Crystal record: RaB2H6 (R3m)

The starting structure is a guess, made by putting other elements into another crystal's structure, with its cell estimated from like compounds, by learned potentials and a fit to DFT's volumes.

We optimised the atoms and lattice with plane-wave r2SCAN in our DFT code, keeping the symmetry. We then ran the hybrid HSE06 (our DFT code) and PBEsol+SOC (VASP) on the result. For comparison we relaxed it with PBEsol (our DFT code).

Computing times, on virtual CPUs of a shared AMD EPYC server
Method | k-points | One run
r2SCAN (our DFT code) | 7×7×7 | 36 s on 1 CPU
PBEsol (our DFT code) | 7×7×7 | 26 s on 1 CPU
PBEsol+SOC (VASP) | 7×7×7 | not given
r2SCAN+SOC (our DFT code) | 7×7×7 | 74 s on 1 CPU
HSE06 (our DFT code) | 3×3×3 | 36 s on 1 CPU
DD-RSH-CAM (our DFT code) | 4×4×4 | 77 s on 1 CPU
HSE06+BSE (VASP) | 6×6×6 | not given
One run is the wall time to compute the 9-atom cell from scratch, at fixed geometry with those k-points, plus any analysis of its bands, orbitals and charges, which differs between methods. One run of DD-RSH-CAM (our DFT code) leaves out the run for its permittivity. Semilocal runs correct the energies, forces and stresses of HSE06 (our DFT code) for a coarse k-mesh, and a single run's time leaves them out. The time of a method with +BSE in its name includes its semilocal bands and screening, but not the run whose gap it borrows.

The HSE06 k-mesh is coarse, which can put its gap about 0.05 eV off.

Property | Method and value
Band gap (eV) | r2SCAN gives 4.16, HSE06 gives 4.87, PBEsol gives 3.71, PBEsol+SOC gives 3.59
Formation energy (eV/atom) | r2SCAN gives −0.425, PBEsol gives −0.377
Volume per atom (Å³) | r2SCAN gives 11.96, PBEsol gives 11.33
Mean static permittivity | r2SCAN gives 7.7, PBEsol gives 8.3
Bulk modulus (GPa) | PBEsol gives 23
Harmonic-mean electron mass (m_e) | r2SCAN gives 0.889, HSE06 gives 0.894, PBEsol gives 0.915

In r2SCAN the gap is indirect; the valence edge is mainly B p. The hybrid DD-RSH-CAM in our DFT code disagrees on the band gap, giving 6.36 eV. Excitons were added by the Bethe-Salpeter equation (HSE06+BSE, in VASP), on r2SCAN bands moved rigidly to the gap of HSE06. In tests, such excitons' binding energies lay 10 to 90% above those of published calculations. The ions are held still. In a polar crystal their screening weakens the real binding, at times severalfold if it is well under 1 eV. The equation's k-mesh and limited bands can put its refractive index 5% off, or 10% near the absorption edge. HSE06's gap is often 1 to 3 eV too narrow in a wide-gap crystal, and about 1 eV in a thin film, which puts the excitons too low by as much, and an index up to 15% too high. In HSE06+BSE, the lowest direct exciton's binding energy is 1.04 eV, the lowest bright exciton's energy is 3.97 eV and the mean refractive index at 589 nm is 1.92. The binding energy counts from the smallest direct gap, and that exciton is bright.

At 0 K, r2SCAN finds no imaginary vibration at the zone centre.

The crystal is trigonal (R3m). Its primitive cell in extended XYZ format, in Å:
9
Lattice="2.5436 1.4686 4.8043 -2.5436 1.4686 4.8043 0 -2.9371 4.8043" pbc="T T T"
H -0.979 0.565 8.285
H 0.979 0.565 8.285
H 0 -1.131 8.285
H 1.56 -0.901 6.256
H -1.56 -0.901 6.256
H 0 1.801 6.256
B 0 0 10.581
B 0 0 8.785
Ra 0 0 14.337